Relaxed point defects in Ge3Li6CdTe2S4Se4 (Pc)

Each is one defect in a periodic cell, named by the atoms that it adds and removes. Nearby atoms may have rearranged, and its site needn't be the most stable one. Unless it was free, the lattice is the bulk crystal's, which may come from another functional.

One Te vacancy (Cd4Ge12Li24S16Se16Te7, charge -1, atomic moments summing to 0.7 μB), loosely relaxed in r2SCAN:
79
Lattice="3.9624 7.0419 -9.8211 3.9624 -7.0419 -9.8211 -13.9395 0 0.0647" pbc="T T T"
Li 4.281 0.997 -17.436
Li -4.43 -1.759 -16.53
Se 0.547 -1.129 -16.518
S -6.746 -2.232 -16.28
Se -1.712 2.032 -15.695
Li 0.703 1.264 -15.559
S 5.555 1.005 -15.366
Li -6.608 2.644 -15.123
Ge -7.895 -1.083 -14.807
Cd -0.947 -2.444 -14.733
Te 3.818 -2.381 -14.423
Se -3.281 -1.132 -14.387
Li -2.966 1.331 -13.658
Li 4.086 1.916 -13.584
S 1.77 1.202 -13.349
S -5.019 2.57 -13.323
Ge -4.517 -2.388 -12.812
Ge -4.538 4.653 -12.802
Li 2.306 -0.954 -12.459
Se 0.27 4.546 -12.462
Se 0.296 -2.505 -12.389
Te -6.773 -1.093 -12.447
Ge 0.672 -4.765 -11.77
Ge 0.599 2.301 -11.85
Li -6.443 -5.342 -11.729
Se -1.445 1.13 -11.572
Li -6.431 1.631 -11.613
S -8.71 -4.711 -11.458
S -8.739 2.263 -11.379
Se -3.536 -2.133 -10.669
Li -1.14 -1.271 -10.66
Se -3.507 4.874 -10.676
Li -1.139 5.802 -10.696
Li -8.447 -2.535 -10.474
S 3.566 -0.972 -10.418
Li -8.388 4.49 -10.409
S 3.831 6.151 -10.307
Ge -9.896 1.12 -9.902
Cd -3.046 -4.606 -9.793
Cd -2.974 2.432 -9.813
Se -5.334 -5.91 -9.566
Ge -9.495 -5.804 -9.646
Te 1.924 -4.669 -9.475
Te 1.825 2.432 -9.512
Se -5.287 1.113 -9.423
Li -4.939 5.787 -8.788
Li 2.088 -1.957 -8.674
Li -5.064 -1.444 -8.728
Li 2.239 5.264 -8.69
S -7.113 -2.654 -8.483
S -0.223 -1.205 -8.407
S -6.934 4.465 -8.435
S -0.161 5.822 -8.449
Ge -6.939 -4.858 -8.04
Ge -6.502 2.391 -7.855
Li 0.315 0.97 -7.562
Te -8.79 1.156 -7.513
Se -1.735 2.494 -7.457
Se -1.767 -4.556 -7.445
Ge -1.422 -2.291 -6.92
Ge -1.358 4.767 -6.943
Li -8.432 -1.63 -6.787
Se -3.492 -1.177 -6.67
S -10.732 -2.281 -6.462
Li -3.146 1.196 -5.714
Se -5.502 2.145 -5.724
S 1.616 0.994 -5.541
Li -10.436 2.578 -5.497
Cd -5.014 -2.642 -4.997
Ge -11.871 -1.106 -4.999
Te -0.187 -2.341 -4.572
Se -7.252 -1.179 -4.571
Li -6.909 1.273 -3.781
Li 0.141 1.84 -3.733
S -8.923 2.591 -3.581
S -2.181 1.158 -3.487
Te -10.75 -1.096 -2.626
Li -1.567 -0.919 -2.434
Se -5.388 1.172 -1.703

One Li vacancy (Cd4Ge12Li23S16Se16Te8, charge -1), loosely relaxed in r2SCAN:
79
Lattice="3.9624 7.0419 -9.8211 3.9624 -7.0419 -9.8211 -13.9395 0 0.0647" pbc="T T T"
Te -4.81 1.129 -17.356
Li 4.263 0.962 -17.346
Li -4.428 -1.601 -16.502
Se 0.515 -1.141 -16.478
S -6.744 -2.261 -16.275
Li 0.727 1.266 -15.524
Se -1.692 2.061 -15.515
S 5.596 1 -15.339
Li -6.398 2.553 -15.27
Ge -7.895 -1.103 -14.81
Cd -1.068 -2.428 -14.733
Te 3.792 -2.378 -14.424
Se -3.3 -1.069 -14.303
Li 4.13 1.906 -13.569
S 1.818 1.22 -13.336
S -4.945 2.552 -13.339
Ge -4.51 -2.4 -12.816
Ge -4.548 4.601 -12.805
Li 2.288 -0.953 -12.457
Se 0.241 -2.488 -12.395
Te -6.802 -1.153 -12.427
Se 0.27 4.542 -12.387
Ge 0.598 -4.744 -11.847
Ge 0.587 2.264 -11.839
Li -6.448 -5.4 -11.668
Se -1.469 1.165 -11.728
Li -6.416 1.624 -11.702
S -8.754 -4.772 -11.37
S -8.727 2.268 -11.364
Se -3.534 -2.153 -10.658
Li -1.19 -1.167 -10.687
Se -3.552 4.919 -10.665
Li -1.168 5.784 -10.667
Li -8.42 -2.561 -10.398
S 3.596 -1.004 -10.429
Li -8.42 4.497 -10.408
S 3.591 6.045 -10.432
Ge -9.877 -5.943 -9.889
Ge -9.874 1.098 -9.907
Cd -2.932 2.449 -9.948
Cd -2.968 -4.586 -9.825
Se -5.284 -5.882 -9.475
Te 1.812 -4.676 -9.506
Se -5.27 1.172 -9.476
Te 1.826 2.363 -9.492
Li 2.116 -1.899 -8.658
Li -4.962 -1.288 -8.738
Li 2.137 5.141 -8.654
Li -4.972 5.744 -8.731
S -6.966 -2.571 -8.436
S -0.224 -1.211 -8.429
S -6.995 4.475 -8.413
S -0.196 5.838 -8.427
Ge -6.489 -4.642 -7.858
Ge -6.503 2.401 -7.888
Se -1.759 -4.559 -7.451
Li 0.301 0.959 -7.543
Te -8.764 1.105 -7.522
Se -1.747 2.497 -7.525
Ge -1.407 -2.292 -6.925
Ge -1.398 4.754 -6.943
Li -8.415 -1.66 -6.74
Se -3.471 -1.181 -6.631
S -10.733 -2.275 -6.456
Li -3.14 1.23 -5.765
Se -5.506 2.144 -5.754
S 1.617 1.004 -5.528
Li -10.394 2.552 -5.505
Ge -11.863 -1.097 -4.989
Cd -4.997 -2.576 -4.889
Te -0.172 -2.362 -4.588
Se -7.264 -1.168 -4.551
Li -6.946 1.279 -3.832
Li 0.155 1.901 -3.752
S -2.173 1.219 -3.524
S -8.954 2.562 -3.532
Te -10.765 -1.109 -2.612
Li -1.678 -0.949 -2.627
Se -5.41 1.138 -1.76

One Cd vacancy (Cd3Ge12Li24S16Se16Te8, charge -2), loosely relaxed in r2SCAN:
79
Lattice="3.9624 7.0419 -9.8211 3.9624 -7.0419 -9.8211 -13.9395 0 0.0647" pbc="T T T"
Li 4.278 0.941 -17.368
Te -4.814 1.118 -17.372
Li -4.468 -1.592 -16.56
Se 0.541 -1.07 -16.474
S -6.764 -2.268 -16.27
Se -1.557 2.248 -15.575
Li 0.787 1.401 -15.549
S 5.577 1 -15.332
Li -6.414 2.552 -15.305
Cd -0.995 -2.412 -14.754
Ge -7.905 -1.1 -14.804
Te 3.787 -2.371 -14.41
Se -3.311 -1.113 -14.354
Li -2.948 1.421 -13.677
Li 4.086 1.936 -13.568
S -4.996 -4.462 -13.348
S 1.79 1.195 -13.32
S -5.023 2.597 -13.304
Ge -4.521 -2.394 -12.781
Ge -4.502 4.695 -12.819
Se 0.154 4.516 -12.566
Se 0.241 -2.489 -12.392
Te -6.8 -1.131 -12.421
Li 2.282 -0.946 -12.426
Ge 0.578 -4.759 -11.851
Ge 0.583 2.379 -11.892
Li -6.466 -5.439 -11.685
Se -1.441 1.141 -11.574
Li -6.442 1.64 -11.636
S -8.77 -4.786 -11.39
S -8.746 2.26 -11.353
Li -1.131 5.72 -10.755
Se -3.536 -2.135 -10.643
Li -1.153 -1.212 -10.635
Se -3.559 4.92 -10.629
Li -8.425 -2.584 -10.407
S 3.615 -1.012 -10.428
Li -8.445 4.49 -10.414
S 3.561 6.028 -10.45
Ge -9.898 -5.96 -9.913
Ge -9.89 1.095 -9.885
Cd -2.966 2.475 -9.86
Cd -2.969 -4.595 -9.801
Se -5.296 -5.875 -9.497
Te 1.805 -4.68 -9.505
Te 1.812 2.362 -9.499
Se -5.281 1.153 -9.443
Li 2.124 5.102 -8.671
Li -4.979 5.777 -8.717
Li 2.19 -1.922 -8.636
Li -4.945 -1.33 -8.622
S -6.998 -2.598 -8.477
S -0.102 -1.214 -8.456
S -7.001 4.467 -8.421
S -0.199 5.819 -8.448
Ge -6.512 2.397 -7.863
Ge -6.465 -4.643 -7.83
Se -1.664 -4.525 -7.502
Li 0.306 0.957 -7.545
Te -8.754 1.083 -7.507
Se -1.764 2.501 -7.462
Ge -1.403 -2.22 -6.979
Ge -1.4 4.767 -6.94
Li -8.311 -1.702 -6.652
Se -3.428 -1.224 -6.611
S -10.677 -2.258 -6.43
Li -3.166 1.126 -5.767
Se -5.51 2.169 -5.731
S 1.633 0.996 -5.522
Li -10.389 2.539 -5.513
Ge -11.862 -1.114 -4.974
Te -0.171 -2.349 -4.614
Se -7.16 -1.225 -4.505
Li -6.991 1.203 -3.855
Li 0.14 1.87 -3.766
S -2.184 1.205 -3.513
Te -10.792 -1.14 -2.586
Li -1.794 -1.023 -2.631
Se -5.43 1.139 -1.763

One Cd vacancy (Cd3Ge12Li24S16Se16Te8, charge -1, atomic moments summing to 0.6 μB), relaxed in r2SCAN:
79
Lattice="3.9624 7.0419 -9.8211 3.9624 -7.0419 -9.8211 -13.9395 0 0.0647" pbc="T T T"
Li 4.294 0.919 -17.371
Te -4.795 1.138 -17.339
Li -4.459 -1.615 -16.567
Se 0.508 -1.073 -16.458
S -6.759 -2.263 -16.278
Se -1.56 2.625 -15.582
Li 0.773 1.443 -15.527
S 5.579 0.996 -15.337
Li -6.43 2.542 -15.286
Ge -7.901 -1.101 -14.81
Cd -0.986 -2.461 -14.738
Te 3.792 -2.371 -14.411
Se -3.282 -1.112 -14.38
Li -2.897 1.445 -13.679
Li 4.088 1.921 -13.573
S -4.952 -4.463 -13.351
S 1.785 1.19 -13.327
S -5.018 2.532 -13.294
Ge -4.501 -2.384 -12.792
Ge -4.508 4.619 -12.808
Se 0.167 4.513 -12.583
Se 0.244 -2.505 -12.379
Te -6.793 -1.147 -12.432
Li 2.277 -0.952 -12.437
Ge 0.591 2.374 -11.892
Ge 0.589 -4.774 -11.845
Li -6.412 -5.408 -11.652
Se -1.436 1.143 -11.57
Li -6.448 1.597 -11.616
S -8.74 -4.814 -11.402
S -8.743 2.25 -11.359
Li -1.118 5.702 -10.757
Se -3.523 -2.125 -10.652
Li -1.144 -1.214 -10.635
Se -3.55 4.915 -10.643
Li -8.487 -2.577 -10.485
S 3.579 -0.999 -10.423
Li -8.433 4.477 -10.413
S 3.583 6.028 -10.423
Ge -9.879 -5.956 -9.915
Ge -9.901 1.102 -9.89
Cd -2.946 -4.575 -9.806
Cd -2.951 2.471 -9.843
Te 1.821 -4.675 -9.497
Te 1.806 2.375 -9.506
Se -5.281 -5.847 -9.41
Se -5.263 1.147 -9.434
Li -4.973 -1.329 -8.682
Li 2.118 5.111 -8.66
Li -4.974 5.75 -8.719
S -7.064 -2.514 -8.558
Li 2.159 -1.905 -8.632
S -0.149 -1.192 -8.425
S -6.987 4.456 -8.426
S -0.222 5.8 -8.439
Ge -6.527 -4.53 -7.881
Ge -6.512 2.385 -7.866
Se -1.657 -4.552 -7.491
Li 0.298 0.988 -7.534
Te -8.773 1.108 -7.505
Se -1.795 2.496 -7.433
Ge -1.393 -2.26 -6.955
Ge -1.42 4.767 -6.918
Li -8.382 -1.655 -6.722
Se -3.479 -1.316 -6.614
S -10.703 -2.28 -6.435
Li -3.199 1.096 -5.728
Se -5.524 2.136 -5.728
S 1.644 1 -5.527
Li -10.384 2.555 -5.498
Ge -11.862 -1.108 -4.984
Te -0.174 -2.339 -4.594
Se -7.13 -1.373 -4.563
Li -6.948 1.156 -3.845
Li 0.141 1.862 -3.775
S -2.18 1.186 -3.509
Te -10.739 -1.126 -2.607
Li -1.786 -1.019 -2.602
Se -5.419 1.118 -1.741

One Ge vacancy (Cd4Ge11Li24S16Se16Te8, charge -4), relaxed in r2SCAN:
79
Lattice="3.9624 7.0419 -9.8211 3.9624 -7.0419 -9.8211 -13.9395 0 0.0647" pbc="T T T"
Li 4.33 0.966 -17.514
Te -4.96 1.201 -17.479
Ge 2.839 -2.173 -16.591
Li -4.511 -1.394 -16.647
Se 0.579 -1.111 -16.627
S -6.764 -2.227 -16.305
Li 0.808 1.172 -15.569
Se -1.52 2.145 -15.608
S 5.402 0.837 -15.286
Li -6.427 2.289 -15.336
Cd -0.852 -2.381 -14.83
Ge -7.946 -1.242 -14.722
Se -3.223 -1.165 -14.427
Te 4.098 -2.96 -14.081
Li -2.987 1.311 -13.727
Li 4.05 1.919 -13.565
S -4.935 -4.429 -13.399
S 1.774 1.107 -13.31
S -4.977 2.602 -13.324
Ge -4.461 -2.365 -12.821
Ge -4.576 4.701 -12.814
Li 2.426 -1.157 -12.48
Te -6.603 -0.94 -12.461
Se 0.194 4.492 -12.459
Se 0.235 -2.465 -12.425
S -8.674 -4.1 -11.989
Li -6.629 -5.244 -11.873
Ge 0.583 2.246 -11.848
Ge 0.56 -4.731 -11.724
Se -1.502 1.154 -11.573
Li -6.385 1.734 -11.622
Li 3.722 -5.834 -11.396
S -8.732 2.14 -11.38
S 3.751 5.954 -10.76
Se -3.487 -2.145 -10.662
Li -1.131 -1.239 -10.694
Se -3.556 4.951 -10.679
Li -1.168 5.849 -10.691
Li -8.353 -2.408 -10.42
Li -8.558 4.397 -10.442
S 3.552 -1.021 -10.323
Ge 4.005 1.084 -9.943
Cd -3.081 -4.646 -9.803
Cd -2.908 2.549 -9.74
Se -5.459 -5.791 -9.556
Te 1.893 -4.703 -9.559
Se -5.248 1.207 -9.457
Te 1.798 2.431 -9.514
Li 2.336 5.495 -8.903
Li -4.957 -1.285 -8.765
Li -5.031 5.846 -8.779
Li 2.062 -2.12 -8.63
S -0.132 5.829 -8.556
S -0.201 -1.225 -8.459
S -7.019 4.474 -8.465
S -6.964 -2.513 -8.383
Ge -6.518 2.427 -7.875
Ge -6.708 -4.657 -7.848
Li 0.297 0.946 -7.57
Se -1.772 -4.576 -7.48
Te -8.788 1.15 -7.489
Se -1.656 2.559 -7.461
Ge -1.381 -2.312 -6.962
Li -8.527 -1.678 -6.775
Se -3.426 -1.115 -6.697
S -10.756 -2.503 -6.409
Se -5.459 2.172 -5.769
S 1.782 0.88 -5.707
Li -3.025 1.288 -5.721
Li -10.435 2.617 -5.485
Cd -4.984 -2.467 -5.002
Ge -11.851 -1.176 -5.047
Te -0.234 -2.335 -4.594
Se -7.285 -1.132 -4.603
Li -6.905 1.325 -3.865
S -2.241 1.234 -3.434
Te -10.837 -1.145 -2.594
Li -1.75 -0.99 -2.608
Se -5.515 1.174 -1.767

One Ge vacancy (Cd4Ge11Li24S16Se16Te8, charge -3, atomic moments summing to 0.6 μB), loosely relaxed in r2SCAN:
79
Lattice="3.9624 7.0419 -9.8211 3.9624 -7.0419 -9.8211 -13.9395 0 0.0647" pbc="T T T"
Te -4.963 0.956 -17.859
Li 4.281 0.965 -17.505
Li -4.497 -1.516 -16.615
Se 0.569 -1.101 -16.621
S -6.762 -2.276 -16.245
Se -1.653 2.089 -15.67
Li 0.732 1.176 -15.548
Li -6.551 2.281 -15.391
S 5.383 0.804 -15.292
Cd -0.883 -2.398 -14.861
Ge -7.964 -1.268 -14.692
Se -3.241 -1.146 -14.426
Te 4.077 -2.962 -14.091
Li -3.003 1.295 -13.682
Li 4.063 1.906 -13.559
S -4.912 -4.414 -13.392
S -5.031 2.569 -13.404
S 1.777 1.112 -13.319
Ge -4.565 4.648 -12.854
Ge -4.47 -2.347 -12.812
Se 0.237 -2.483 -12.464
Li 2.414 -1.147 -12.509
Te -6.629 -0.938 -12.451
Se 0.282 4.506 -12.49
S -8.654 -4.098 -11.997
Li -6.596 -5.221 -11.888
Ge 0.603 2.253 -11.849
Ge 0.549 -4.727 -11.717
Se -1.479 1.158 -11.578
Li -6.436 1.76 -11.646
S -8.769 2.297 -11.359
Li 3.641 -5.607 -11.343
Se -3.474 -2.118 -10.663
Li -1.104 -1.249 -10.707
Se -3.536 4.879 -10.732
Li -1.154 5.815 -10.719
Li -8.356 -2.361 -10.477
S 3.573 -0.946 -10.379
Li -8.445 4.523 -10.363
S 3.881 6.241 -10.248
Ge 4.009 1.152 -9.946
Cd -3.028 -4.606 -9.811
Cd -2.918 2.489 -9.723
Se -5.382 -5.834 -9.638
Te 1.782 -4.597 -9.524
Se -5.275 1.174 -9.484
Te 1.793 2.457 -9.506
Li -4.986 -1.325 -8.764
Li -4.965 5.818 -8.815
Li 2.059 -2.008 -8.681
Li 2.238 5.37 -8.67
S -0.15 5.822 -8.551
S -7.011 -2.584 -8.445
S -0.24 -1.206 -8.432
S -6.948 4.474 -8.424
Ge -6.701 -4.733 -7.995
Ge -6.49 2.403 -7.87
Li 0.255 0.964 -7.56
Te -8.779 1.184 -7.51
Se -1.814 -4.558 -7.437
Se -1.7 2.549 -7.429
Ge -1.422 -2.293 -6.939
Li -8.497 -1.641 -6.823
Ge -1.161 4.859 -6.771
Se -3.459 -1.108 -6.668
S -10.716 -2.508 -6.507
S 1.81 0.855 -5.767
Se -5.447 2.144 -5.761
Li -2.996 1.263 -5.636
Li -10.444 2.585 -5.433
Ge -11.807 -1.199 -5.12
Cd -4.99 -2.533 -5.015
Te -0.17 -2.344 -4.608
Se -7.279 -1.165 -4.621
Li -6.904 1.307 -3.866
S -2.166 1.185 -3.334
Te -10.784 -1.123 -2.689
Li -1.602 -0.968 -2.384
Se -5.502 1.159 -1.766

One interstitial S atom (Cd4Ge12Li24S17Se16Te8, charge -2), loosely relaxed in r2SCAN:
81
Lattice="3.9624 7.0419 -9.8211 3.9624 -7.0419 -9.8211 -13.9395 0 0.0647" pbc="T T T"
Te -4.808 0.981 -17.489
Li 4.442 1.028 -17.396
Li -4.622 -1.591 -16.606
Se 0.495 -0.964 -16.459
S -6.863 -2.383 -16.248
Li 0.667 1.536 -15.616
Se -1.938 1.725 -15.425
Li -6.286 2.38 -15.407
S 5.61 0.989 -15.29
Cd -1.001 -2.392 -14.758
Ge -7.928 -1.126 -14.803
Te 3.724 -2.3 -14.394
Se -3.4 -1.234 -14.391
Li 4.094 1.895 -13.584
Li -3.216 1.122 -13.391
S 1.723 1.255 -13.37
S -5.103 2.555 -13.223
Ge -4.548 -2.497 -12.781
Ge -4.631 4.631 -12.686
Li 2.201 -0.909 -12.452
Se 0.184 -2.466 -12.382
Te -6.832 -1.232 -12.408
Se 0.168 4.538 -12.388
Ge 0.604 -4.732 -11.859
Ge 0.571 2.284 -11.815
S -8.789 -5.05 -11.564
Li -6.522 1.53 -11.608
Li -6.43 -5.373 -11.531
Se -1.475 1.121 -11.485
S -8.763 2.299 -11.372
Li -8.559 -2.826 -10.66
Se -3.637 -2.065 -10.647
S 3.682 -0.977 -10.556
Se -3.6 4.908 -10.562
S 3.505 5.845 -10.555
Li -1.223 5.862 -10.635
Li -1.139 -1.215 -10.386
Li -8.442 4.491 -10.396
Ge -9.857 -6.167 -9.958
Ge -9.897 1.109 -9.927
Cd -2.901 -4.466 -9.735
Cd -2.962 2.473 -9.708
Te 1.946 -4.738 -9.603
Te 1.764 2.317 -9.466
Se -5.233 -5.68 -9.354
Se -5.313 1.186 -9.421
Li -5.452 -1.313 -8.814
S 0.569 -1.577 -8.677
Li 2.122 5.107 -8.669
Li -5.054 5.914 -8.672
Li 2.805 -2.174 -8.632
S -7.511 -2.676 -8.545
S -7.025 4.512 -8.394
S -0.158 5.953 -8.444
Ge -6.558 2.44 -7.865
Ge -6.037 -4.144 -7.704
Li 0.134 0.625 -7.689
Se -1.517 -4.5 -7.477
Se -2.357 -0.449 -7.491
Te -8.835 1.168 -7.501
Se -1.663 2.675 -7.416
Ge -0.905 -2.219 -7.188
S -4.481 -2.654 -7.149
Ge -1.408 4.945 -6.941
Li -8.368 -1.535 -6.663
S -10.556 -2.332 -6.261
Li -3.146 1.251 -5.811
S 1.592 0.914 -5.654
Se -5.522 2.171 -5.749
Li -10.488 2.493 -5.42
Ge -11.824 -1.124 -4.946
Cd -5.22 -2.866 -4.744
Te -0.114 -2.406 -4.655
Se -7.284 -1.213 -4.421
Li 0.073 1.853 -3.932
Li -6.928 1.28 -3.8
S -2.251 1.193 -3.583
S -8.989 2.465 -3.488
Li -1.713 -0.995 -2.748
Te -10.795 -1.06 -2.511
Se -5.43 1.205 -1.734

One interstitial S atom (Cd4Ge12Li24S17Se16Te8, charge -1, atomic moments summing to 0.6 μB), loosely relaxed in r2SCAN:
81
Lattice="3.9624 7.0419 -9.8211 3.9624 -7.0419 -9.8211 -13.9395 0 0.0647" pbc="T T T"
Li 4.383 0.93 -17.408
Te -4.701 1.094 -17.432
Li -4.5 -1.565 -16.576
Se 0.554 -1.095 -16.472
S -6.771 -2.302 -16.27
Li 0.744 1.439 -15.618
Se -1.789 1.704 -15.404
Li -6.332 2.445 -15.364
S 5.606 0.99 -15.342
Cd -0.997 -2.428 -14.75
Ge -7.903 -1.111 -14.821
Te 3.786 -2.366 -14.404
Se -3.345 -1.197 -14.349
Li 4.12 1.908 -13.6
Li -3.151 1.17 -13.401
S 1.762 1.263 -13.372
S -5.086 2.55 -13.244
Ge -4.541 -2.475 -12.79
Ge -4.628 4.621 -12.686
Li 2.223 -0.918 -12.517
Se 0.223 -2.497 -12.386
Te -6.822 -1.198 -12.442
Se 0.195 4.546 -12.397
Ge 0.616 -4.757 -11.84
Ge 0.587 2.29 -11.83
Li -6.41 -5.382 -11.587
Li -6.492 1.539 -11.612
S -8.754 -4.938 -11.528
Se -1.445 1.109 -11.483
S -8.734 2.303 -11.392
Li -8.594 -2.688 -10.703
Se -3.627 -2.072 -10.646
S 3.604 -0.946 -10.557
Se -3.581 4.882 -10.57
Li -1.215 5.821 -10.645
Li -1.14 -1.274 -10.545
Li -8.44 4.496 -10.385
S 3.569 5.974 -10.449
Ge -9.814 -6.019 -9.926
Ge -9.875 1.123 -9.945
Cd -2.933 -4.48 -9.767
Cd -2.966 2.446 -9.738
Te 1.913 -4.696 -9.541
Te 1.838 2.406 -9.523
Se -5.218 -5.757 -9.423
Se -5.312 1.17 -9.415
Li -5.485 -1.346 -8.888
Li 2.558 -2.036 -8.655
Li -5.009 5.86 -8.679
S -7.507 -2.587 -8.633
S 0.316 -1.315 -8.578
Li 2.158 5.152 -8.648
S -6.997 4.5 -8.408
S -0.174 5.812 -8.444
Ge -6.557 2.426 -7.861
Ge -6.32 -4.339 -7.82
Li 0.381 0.894 -7.633
Se -1.538 -4.523 -7.506
Te -8.823 1.162 -7.531
Se -1.696 2.489 -7.413
Se -2.87 -0.836 -7.305
S -4.554 -2.635 -7.107
Ge -1.008 -2.261 -7.117
Ge -1.372 4.774 -6.924
Li -8.401 -1.557 -6.711
S -10.621 -2.311 -6.328
Li -3.189 1.223 -5.741
Se -5.544 2.151 -5.735
S 1.65 0.969 -5.571
Li -10.415 2.545 -5.467
Ge -11.813 -1.104 -4.947
Cd -5.264 -2.884 -4.697
Te -0.128 -2.353 -4.635
Se -7.325 -1.224 -4.45
Li 0.106 1.848 -3.869
Li -6.933 1.253 -3.789
S -2.213 1.18 -3.546
S -8.967 2.492 -3.514
Li -1.683 -0.973 -2.65
Te -10.792 -1.084 -2.522
Se -5.414 1.181 -1.719

One interstitial Se atom (Cd4Ge12Li24S16Se17Te8, charge -2), loosely relaxed in r2SCAN:
81
Lattice="3.9624 7.0419 -9.8211 3.9624 -7.0419 -9.8211 -13.9395 0 0.0647" pbc="T T T"
Te -4.82 0.931 -17.498
Li 4.434 1.05 -17.396
Li -4.647 -1.623 -16.602
Se 0.486 -0.968 -16.458
Li 0.678 1.511 -15.592
Se -1.923 1.746 -15.439
Li -6.266 2.364 -15.402
S 5.611 0.993 -15.294
Ge 5.989 -1.125 -14.871
Cd -1.001 -2.395 -14.744
Te 3.7 -2.284 -14.384
Se -3.403 -1.229 -14.406
Li 4.104 1.892 -13.578
Li -3.19 1.118 -13.399
S 1.733 1.26 -13.356
S -5.082 2.546 -13.215
Ge -4.551 -2.497 -12.802
Ge -4.638 4.626 -12.664
Se 0.146 -2.457 -12.35
Te -6.839 -1.243 -12.42
Li 2.17 -0.909 -12.436
Se 0.166 4.536 -12.353
Ge 0.6 -4.723 -11.86
Ge 0.58 2.282 -11.796
Li -6.422 -5.384 -11.551
S -8.787 -5.087 -11.586
Li -6.505 1.523 -11.612
Se -1.465 1.114 -11.479
S -8.746 2.285 -11.372
Li -8.583 -2.855 -10.715
Se -3.679 -2.061 -10.656
S 3.687 -0.985 -10.566
S 3.488 5.825 -10.574
Li -1.234 5.867 -10.618
Se -3.61 4.912 -10.539
Li -8.461 4.476 -10.388
Li -1.168 -1.178 -10.27
Ge -9.858 -6.194 -9.973
Ge -9.88 1.095 -9.929
Cd -2.911 -4.456 -9.745
Cd -2.936 2.483 -9.708
Te 1.963 -4.747 -9.613
Te 1.787 2.311 -9.457
Se -5.245 -5.669 -9.358
Se -5.295 1.202 -9.426
Li -5.678 -1.288 -8.987
S 0.644 -1.612 -8.667
Li 2.115 5.12 -8.671
Li -5.081 5.925 -8.662
S -7.631 -2.734 -8.558
Li 2.893 -2.21 -8.617
S -7.042 4.508 -8.389
S -0.16 5.974 -8.437
Ge -6.551 2.44 -7.868
Ge -6.069 -4.122 -7.724
Li 0.23 0.611 -7.687
Se -1.534 -4.486 -7.476
Se -2.239 -0.411 -7.527
Te -8.818 1.151 -7.502
Se -1.619 2.685 -7.425
Se -4.494 -2.456 -7.172
Ge -0.845 -2.226 -7.185
Ge -1.409 4.957 -6.941
Li -8.343 -1.544 -6.642
S -10.856 4.646 -6.425
S -10.536 -2.34 -6.226
Li -3.13 1.267 -5.851
Se -5.507 2.172 -5.755
S 1.612 0.908 -5.637
Li -10.476 2.485 -5.426
Ge -11.811 -1.129 -4.923
Cd -5.24 -2.872 -4.691
Te -0.109 -2.411 -4.642
Se -7.294 -1.211 -4.388
Li 0.062 1.858 -3.946
Li -6.913 1.281 -3.804
S -2.266 1.212 -3.601
S -8.978 2.461 -3.506
Li -1.733 -0.978 -2.765
Te -10.806 -1.07 -2.481
Se -5.43 1.205 -1.727

One interstitial Se atom (Cd4Ge12Li24S16Se17Te8, charge -1, atomic moments summing to 0.6 μB), loosely relaxed in r2SCAN:
81
Lattice="3.9624 7.0419 -9.8211 3.9624 -7.0419 -9.8211 -13.9395 0 0.0647" pbc="T T T"
Li 4.375 0.946 -17.413
Te -4.715 1.072 -17.424
Li -4.491 -1.589 -16.568
Se 0.556 -1.093 -16.467
S -6.774 -2.296 -16.277
Li 0.762 1.405 -15.58
Se -1.735 1.703 -15.364
S 5.601 0.998 -15.347
Li -6.33 2.454 -15.342
Ge -7.906 -1.103 -14.83
Cd -0.995 -2.423 -14.744
Te 3.789 -2.359 -14.404
Se -3.338 -1.182 -14.354
Li 4.133 1.897 -13.583
Li -3.114 1.177 -13.392
S 1.778 1.273 -13.349
S -5.069 2.548 -13.236
Ge -4.546 -2.47 -12.815
Ge -4.63 4.623 -12.675
Te -6.823 -1.195 -12.465
Li 2.202 -0.918 -12.52
Se 0.204 -2.491 -12.369
Se 0.203 4.54 -12.346
Ge 0.605 -4.754 -11.84
Ge 0.601 2.281 -11.797
Li -6.404 -5.384 -11.619
Li -6.481 1.545 -11.613
S -8.755 -4.966 -11.54
Se -1.429 1.096 -11.455
S -8.721 2.311 -11.386
Li -8.631 -2.69 -10.782
Se -3.654 -2.08 -10.661
S 3.595 -0.936 -10.578
Se -3.577 4.883 -10.561
Li -1.219 5.831 -10.626
Li -1.158 -1.281 -10.486
S 3.564 5.962 -10.453
Li -8.435 4.498 -10.378
Ge -9.823 -6.032 -9.937
Ge -9.864 1.122 -9.948
Cd -2.984 -4.49 -9.756
Cd -2.951 2.457 -9.738
Se -5.257 -5.795 -9.452
Te 1.919 -4.689 -9.549
Te 1.854 2.404 -9.49
Se -5.299 1.181 -9.419
Li -5.657 -1.328 -9.066
S -7.621 -2.607 -8.696
Li 2.153 5.147 -8.652
Li -5.004 5.856 -8.676
Li 2.634 -2.045 -8.648
S 0.373 -1.346 -8.57
S -6.993 4.5 -8.403
S -0.169 5.823 -8.435
Ge -6.547 2.426 -7.859
Ge -6.432 -4.388 -7.85
Li 0.401 0.874 -7.63
Se -1.56 -4.524 -7.502
Te -8.813 1.15 -7.528
Se -2.78 -0.793 -7.357
Se -1.676 2.498 -7.414
Se -4.577 -2.445 -7.116
Ge -0.963 -2.28 -7.114
Ge -1.37 4.781 -6.922
Li -8.36 -1.564 -6.714
S -10.592 -2.304 -6.307
Li -3.183 1.238 -5.751
Se -5.535 2.155 -5.732
S 1.646 0.96 -5.562
Li -10.425 2.543 -5.484
Ge -11.798 -1.107 -4.932
Cd -5.271 -2.911 -4.624
Te -0.109 -2.369 -4.625
Se -7.32 -1.226 -4.43
Li 0.094 1.842 -3.875
Li -6.927 1.251 -3.783
S -2.223 1.182 -3.547
S -8.963 2.497 -3.544
Li -1.682 -0.976 -2.656
Te -10.794 -1.083 -2.51
Se -5.423 1.186 -1.7
